Relaxed structures from a DFT study of a free-standing (101) film of 12 cation layers cut from monoclinic (P21/c) ZrO2; bare

They can include metastable forms, forms that only their symmetry keeps from distorting, and reference structures, such as a clean host or a free molecule. Many lattices were held, and may come from another functional. Learned potentials proposed many of the starting structures, and made any amorphous part.

A film (48 O and 24 Zr atoms), relaxed in r2SCAN+rVV10:
72
Lattice="5.2336 0 0 0 7.9328 0 0 0 33.5" pbc="T T F"
O 1.512 1.479 7.025
O 4.052 6.494 7.215
O 3.756 3.224 7.434
Zr 0.309 0.056 7.607
Zr 4.999 4.745 7.678
O 1.365 6.265 7.704
Zr 2.513 2.269 8.652
O 3.987 0.605 8.85
O 1.069 3.671 8.843
Zr 2.831 6.695 9.156
O 1.32 0.39 9.384
O 4.252 5.212 9.451
O 3.864 2.643 10.513
O 1.677 5.665 10.536
Zr 5.007 0.871 10.877
Zr 0.258 4.201 10.854
O 1.279 2.432 11.148
O 3.548 7.356 11.072
O 0.901 7.697 12.232
O 3.976 4.676 12.269
Zr 2.817 2.855 12.536
Zr 2.394 6.332 12.457
O 4.317 1.497 12.798
O 1.286 4.501 12.773
O 1.723 1.779 13.925
O 3.881 6.74 13.955
Zr 0.219 0.42 14.169
Zr 5.001 4.911 14.261
O 3.48 3.568 14.497
O 1.341 6.532 14.456
O 0.86 3.808 15.614
O 3.957 0.854 15.653
Zr 2.391 2.469 15.856
Zr 2.829 6.96 15.944
O 1.264 0.635 16.153
O 4.361 5.622 16.195
O 3.881 2.901 17.348
O 1.745 5.847 17.306
Zr 5.008 1.068 17.645
Zr 0.213 4.509 17.556
O 1.342 2.683 17.846
O 3.477 7.661 17.886
O 3.959 4.938 19.044
O 0.865 7.9 19.003
Zr 2.387 6.557 19.24
Zr 2.837 3.117 19.331
O 1.267 4.728 19.546
O 4.343 1.758 19.575
O 1.701 2.04 20.702
O 3.905 6.968 20.728
Zr 0.204 0.679 20.964
Zr 5.013 5.136 21.043
O 1.363 6.793 21.23
O 3.521 3.772 21.268
O 3.898 1.104 22.35
O 0.934 4.113 22.428
Zr 2.394 2.664 22.624
Zr 2.878 7.269 22.646
O 1.251 0.894 22.986
O 4.299 5.805 22.964
O 3.939 3.148 24.117
O 1.639 6.259 24.05
Zr 0.219 4.777 24.343
O 1.372 2.93 24.652
O 3.69 7.797 24.656
Zr 5.132 1.267 24.85
O 3.985 5.203 25.794
Zr 2.387 6.723 25.823
Zr 2.928 3.48 25.893
O 1.143 0.312 26.064
O 1.439 4.977 26.286
O 4.13 2.056 26.475
